Relaxed structures: K2NbO3F

In K2NbO3F, every Nb atom was replaced by Sb or Bi. Each began in the structure of K2NbO3F, and the atoms and the lattice relaxed within its symmetry.

K2NbO3F (I4mm), relaxed in HSE06:
{"group": "I4mm", "cell": {"a": 3.947, "c": 13.832}, "sites": [["F", "2a", 0, 0, 0.1894], ["K", "2a", 0, 0, 0.6927], ["K", "2a", 0, 0, 0.9991], ["Nb", "2a", 0, 0, 0.3533], ["O", "2a", 0, 0, 0.4835], ["O", "4b", 0, 0.5, 0.3367]]}

K2SbO3F (I4mm), relaxed in PBEsol:
{"group": "I4mm", "cell": {"a": 3.95, "c": 13.519}, "sites": [["F", "2a", 0, 0, 0.1971], ["K", "2a", 0, 0, 0.6893], ["K", "2a", 0, 0, 0.9971], ["O", "2a", 0, 0, 0.4924], ["O", "4b", 0, 0.5, 0.3318], ["Sb", "2a", 0, 0, 0.3519]]}

K2BiO3F (I4mm), unstable to distortion according to a learned potential, relaxed in PBEsol:
{"group": "I4mm", "cell": {"a": 4.149, "c": 13.631}, "sites": [["Bi", "2a", 0, 0, 0.3522], ["F", "2a", 0, 0, 0.19], ["K", "2a", 0, 0, 0.6928], ["K", "2a", 0, 0, 0.9973], ["O", "2a", 0, 0, 0.4996], ["O", "4b", 0, 0.5, 0.3297]]}

K2BiO3F (I4mm), unstable to distortion according to a learned potential, relaxed in r2SCAN:
{"group": "I4mm", "cell": {"a": 4.136, "c": 13.671}, "sites": [["Bi", "2a", 0, 0, 0.3519], ["F", "2a", 0, 0, 0.1907], ["K", "2a", 0, 0, 0.6918], ["K", "2a", 0, 0, 0.9975], ["O", "2a", 0, 0, 0.4984], ["O", "4b", 0, 0.5, 0.3305]]}

K2BiO3F (I4mm), held on the lattice of K2NbO3F, relaxed in HSE06:
{"group": "I4mm", "cell": {"a": 3.947, "c": 13.835}, "sites": [["Bi", "2a", 0, 0, 0.3545], ["F", "2a", 0, 0, 0.191], ["K", "2a", 0, 0, 0.0068], ["K", "2a", 0, 0, 0.6881], ["O", "2a", 0, 0, 0.4978], ["O", "4b", 0, 0.5, 0.3266]]}

K2BiO3F (I4mm), held on the lattice of K2NbO3F, relaxed in PBEsol:
{"group": "I4mm", "cell": {"a": 3.95, "c": 13.627}, "sites": [["Bi", "2a", 0, 0, 0.356], ["F", "2a", 0, 0, 0.1894], ["K", "2a", 0, 0, 0.0071], ["K", "2a", 0, 0, 0.6891], ["O", "2a", 0, 0, 0.5027], ["O", "4b", 0, 0.5, 0.3236]]}

K2BiO3F (I4mm), held on the lattice of K2NbO3F, relaxed in r2SCAN:
{"group": "I4mm", "cell": {"a": 3.957, "c": 13.704}, "sites": [["Bi", "2a", 0, 0, 0.355], ["F", "2a", 0, 0, 0.19], ["K", "2a", 0, 0, 0.0059], ["K", "2a", 0, 0, 0.6885], ["O", "2a", 0, 0, 0.5007], ["O", "4b", 0, 0.5, 0.3256]]}
